Relaxed structures from a DFT study of CHCHO adsorbed on W(110)

They can include metastable forms and reference structures, such as a clean host or a free molecule. Learned potentials proposed many of the starting structures, and made any amorphous part.

A slab (C2H2OW64), relaxed in rev-vdW-DF2 with the first 32 atoms held:
69
Lattice="10.9878 0 0 -3.6626 10.3594 0 0 0 22.5" pbc="T T F"
W 0 0 6
W 2.747 0 6
W 5.494 0 6
W 8.241 0 6
W -0.916 2.59 6
W 1.831 2.59 6
W 4.578 2.59 6
W 7.325 2.59 6
W -1.831 5.18 6
W 0.916 5.18 6
W 3.663 5.18 6
W 6.41 5.18 6
W -2.747 7.769 6
W 0 7.769 6
W 2.747 7.769 6
W 5.494 7.769 6
W 0.916 1.295 8.243
W 3.663 1.295 8.243
W 6.41 1.295 8.243
W 9.156 1.295 8.243
W 0 3.885 8.243
W 2.747 3.885 8.243
W 5.494 3.885 8.243
W 8.241 3.885 8.243
W -0.916 6.475 8.243
W 1.831 6.475 8.243
W 4.578 6.475 8.243
W 7.325 6.475 8.243
W -1.831 9.064 8.243
W 0.916 9.064 8.243
W 3.663 9.064 8.243
W 6.41 9.064 8.243
W 2.757 0.011 10.485
W 5.502 0.017 10.458
W -0.916 2.589 10.491
W 1.827 2.592 10.483
W 4.575 2.596 10.49
W 7.324 2.59 10.495
W 0.9 5.185 10.502
W 3.661 5.177 10.477
W 6.409 5.182 10.493
W 9.153 5.172 10.483
W -2.734 7.768 10.514
W -0.013 7.775 10.52
W 2.736 7.779 10.491
W 5.489 7.77 10.476
W -3.654 10.353 10.49
W 4.58 10.358 10.488
W 3.647 1.322 12.645
W 6.389 1.273 12.638
W 7.274 6.443 12.625
W 4.549 6.473 12.648
W 6.372 9.047 12.647
W 3.67 9.063 12.643
W 0.92 1.284 12.652
W 9.152 1.298 12.655
W -0.011 3.88 12.66
W 2.735 3.876 12.654
W 5.488 3.875 12.657
W 8.239 3.885 12.653
W 1.864 6.448 12.667
W 0.904 9.08 12.707
W -0.926 6.421 12.762
W -1.881 9.097 12.751
C 0.679 7.392 14.174
O -1.642 7.884 14.371
C -0.317 8.388 14.555
H 1.349 7.046 14.99
H -0.229 8.968 15.481

A slab (C2H2OW64), relaxed in rev-vdW-DF2 with the first 32 atoms held:
69
Lattice="10.9878 0 0 -3.6626 10.3594 0 0 0 22.5" pbc="T T F"
W 0 0 6
W 2.747 0 6
W 5.494 0 6
W 8.241 0 6
W -0.916 2.59 6
W 1.831 2.59 6
W 4.578 2.59 6
W 7.325 2.59 6
W -1.831 5.18 6
W 0.916 5.18 6
W 3.663 5.18 6
W 6.41 5.18 6
W -2.747 7.769 6
W 0 7.769 6
W 2.747 7.769 6
W 5.494 7.769 6
W 0.916 1.295 8.243
W 3.663 1.295 8.243
W 6.41 1.295 8.243
W 9.156 1.295 8.243
W 0 3.885 8.243
W 2.747 3.885 8.243
W 5.494 3.885 8.243
W 8.241 3.885 8.243
W -0.916 6.475 8.243
W 1.831 6.475 8.243
W 4.578 6.475 8.243
W 7.325 6.475 8.243
W -1.831 9.064 8.243
W 0.916 9.064 8.243
W 3.663 9.064 8.243
W 6.41 9.064 8.243
W 5.494 0.001 10.491
W 8.242 0 10.495
W 1.822 2.579 10.485
W 4.57 2.596 10.49
W 7.324 2.591 10.488
W 10.064 2.573 10.458
W -1.821 5.17 10.492
W 0.929 5.174 10.52
W 3.65 5.181 10.515
W 6.414 5.18 10.476
W -2.745 7.772 10.477
W 0.016 7.764 10.502
W 2.751 7.777 10.483
W 5.495 7.767 10.493
W -3.66 10.353 10.49
W -0.911 10.357 10.483
W 0.932 1.268 12.645
W 9.177 1.317 12.638
W 5.532 3.902 12.647
W 8.234 3.886 12.644
W 4.63 6.507 12.626
W 7.354 6.476 12.648
W 3.658 1.306 12.652
W 6.414 1.292 12.655
W 0.012 3.87 12.707
W -0.948 6.501 12.667
W -1.819 9.074 12.654
W 0.927 9.069 12.66
W 3.664 9.064 12.654
W 6.415 9.075 12.657
W 2.796 3.853 12.75
W 1.841 6.529 12.761
C 0.236 5.556 14.175
O 2.558 5.065 14.371
C 1.233 4.561 14.555
H -0.432 5.904 14.991
H 1.144 3.981 15.482

A slab (C2H2OW64), relaxed in rev-vdW-DF2 with the first 32 atoms held:
69
Lattice="10.9878 0 0 -3.6626 10.3594 0 0 0 22.5" pbc="T T F"
W 0 0 6
W 2.747 0 6
W 5.494 0 6
W 8.241 0 6
W -0.916 2.59 6
W 1.831 2.59 6
W 4.578 2.59 6
W 7.325 2.59 6
W -1.831 5.18 6
W 0.916 5.18 6
W 3.663 5.18 6
W 6.41 5.18 6
W -2.747 7.769 6
W 0 7.769 6
W 2.747 7.769 6
W 5.494 7.769 6
W 0.916 1.295 8.243
W 3.663 1.295 8.243
W 6.41 1.295 8.243
W 9.156 1.295 8.243
W 0 3.885 8.243
W 2.747 3.885 8.243
W 5.494 3.885 8.243
W 8.241 3.885 8.243
W -0.916 6.475 8.243
W 1.831 6.475 8.243
W 4.578 6.475 8.243
W 7.325 6.475 8.243
W -1.831 9.064 8.243
W 0.916 9.064 8.243
W 3.663 9.064 8.243
W 6.41 9.064 8.243
W 5.485 0.005 10.5
W 8.242 -0.001 10.475
W -0.903 2.582 10.487
W 1.839 2.589 10.499
W 4.589 2.615 10.452
W 7.33 2.586 10.489
W -1.827 5.17 10.49
W 0.914 5.177 10.487
W 3.66 5.185 10.489
W 6.412 5.181 10.491
W 8.238 7.749 10.473
W -0.006 7.767 10.498
W 2.732 7.774 10.489
W 5.491 7.766 10.485
W -3.649 10.354 10.5
W -0.913 10.352 10.525
W 6.446 1.308 12.641
W 5.493 3.896 12.638
W 7.332 6.464 12.649
W 6.372 9.031 12.627
W 3.638 9.075 12.645
W 0.874 1.285 12.718
W 9.174 1.266 12.65
W 3.721 1.378 12.673
W 0.014 3.864 12.656
W 2.744 3.906 12.659
W 8.248 3.879 12.656
W -0.915 6.471 12.655
W 1.822 6.47 12.658
W 4.576 6.47 12.658
W -1.862 9.004 12.705
W 0.92 9.057 12.766
O 1.65 0.074 14.288
C 0.405 10.272 14.449
C 2.876 0.589 14.748
H 4.889 0.127 15.15
H 2.739 1.268 15.594

A slab (C2H2OW64), relaxed in rev-vdW-DF2 with the first 32 atoms held:
69
Lattice="10.9878 0 0 -3.6626 10.3594 0 0 0 22.5" pbc="T T F"
W 0 0 6
W 2.747 0 6
W 5.494 0 6
W 8.241 0 6
W -0.916 2.59 6
W 1.831 2.59 6
W 4.578 2.59 6
W 7.325 2.59 6
W -1.831 5.18 6
W 0.916 5.18 6
W 3.663 5.18 6
W 6.41 5.18 6
W -2.747 7.769 6
W 0 7.769 6
W 2.747 7.769 6
W 5.494 7.769 6
W 0.916 1.295 8.243
W 3.663 1.295 8.243
W 6.41 1.295 8.243
W 9.156 1.295 8.243
W 0 3.885 8.243
W 2.747 3.885 8.243
W 5.494 3.885 8.243
W 8.241 3.885 8.243
W -0.916 6.475 8.243
W 1.831 6.475 8.243
W 4.578 6.475 8.243
W 7.325 6.475 8.243
W -1.831 9.064 8.243
W 0.916 9.064 8.243
W 3.663 9.064 8.243
W 6.41 9.064 8.243
W 2.741 0.011 10.502
W 5.487 0.009 10.488
W 8.237 0.001 10.474
W -0.907 2.589 10.488
W 1.836 2.591 10.502
W 4.585 2.616 10.46
W 7.323 2.591 10.486
W -1.829 5.179 10.49
W 0.914 5.182 10.487
W 3.66 5.183 10.49
W 6.411 5.184 10.494
W -0.016 7.779 10.5
W 2.745 7.769 10.483
W 5.489 7.772 10.491
W 8.231 7.759 10.475
W -3.648 10.356 10.51
W 6.417 1.295 12.644
W 9.131 1.29 12.643
W 5.476 3.876 12.644
W 7.328 6.472 12.647
W 6.362 9.034 12.626
W 0.851 1.333 12.739
W 3.674 1.308 12.697
W 0.001 3.882 12.658
W 2.742 3.879 12.66
W 8.237 3.888 12.656
W -0.925 6.484 12.658
W 1.827 6.47 12.66
W 4.57 6.468 12.656
W 0.979 9.031 12.659
W -1.819 9.056 12.75
W 3.652 9.069 12.657
C -0.265 10.146 14.209
O 1.043 0.075 14.434
H 0.571 9.582 14.73
C -1.489 9.824 14.859
H -1.59 9.212 15.761

A slab (C2H2OW64), relaxed in rev-vdW-DF2 with the first 32 atoms held:
69
Lattice="10.9878 0 0 -3.6626 10.3594 0 0 0 22.5" pbc="T T F"
W 0 0 6
W 2.747 0 6
W 5.494 0 6
W 8.241 0 6
W -0.916 2.59 6
W 1.831 2.59 6
W 4.578 2.59 6
W 7.325 2.59 6
W -1.831 5.18 6
W 0.916 5.18 6
W 3.663 5.18 6
W 6.41 5.18 6
W -2.747 7.769 6
W 0 7.769 6
W 2.747 7.769 6
W 5.494 7.769 6
W 0.916 1.295 8.243
W 3.663 1.295 8.243
W 6.41 1.295 8.243
W 9.156 1.295 8.243
W 0 3.885 8.243
W 2.747 3.885 8.243
W 5.494 3.885 8.243
W 8.241 3.885 8.243
W -0.916 6.475 8.243
W 1.831 6.475 8.243
W 4.578 6.475 8.243
W 7.325 6.475 8.243
W -1.831 9.064 8.243
W 0.916 9.064 8.243
W 3.663 9.064 8.243
W 6.41 9.064 8.243
W -0.001 -0.001 10.49
W 5.488 0.011 10.514
W 8.232 0.006 10.49
W -0.912 2.586 10.483
W 1.842 2.576 10.503
W 4.588 2.579 10.52
W 7.332 2.603 10.485
W -1.824 5.179 10.49
W 0.914 5.177 10.477
W 3.675 5.173 10.491
W 6.422 5.193 10.458
W -2.747 7.768 10.495
W 0.003 7.769 10.492
W 2.749 7.765 10.476
W 5.492 7.771 10.488
W -0.922 10.353 10.483
W 8.271 3.879 12.645
W 1.84 6.447 12.648
W 7.311 6.448 12.639
W 4.575 6.481 12.643
W 0.902 9.004 12.624
W 3.659 9.023 12.647
W 0.915 1.283 12.659
W 9.145 1.296 12.652
W -0.004 3.87 12.654
W 2.711 3.907 12.667
W 5.511 3.878 12.708
W -0.923 6.466 12.657
W -1.831 9.062 12.653
W 6.413 9.061 12.656
W 3.616 1.267 12.762
W 6.458 1.259 12.751
C 3.995 3.104 14.175
O 5.233 1.08 14.372
C 5.268 2.497 14.553
H 3.444 3.613 14.994
H 5.786 2.775 15.479
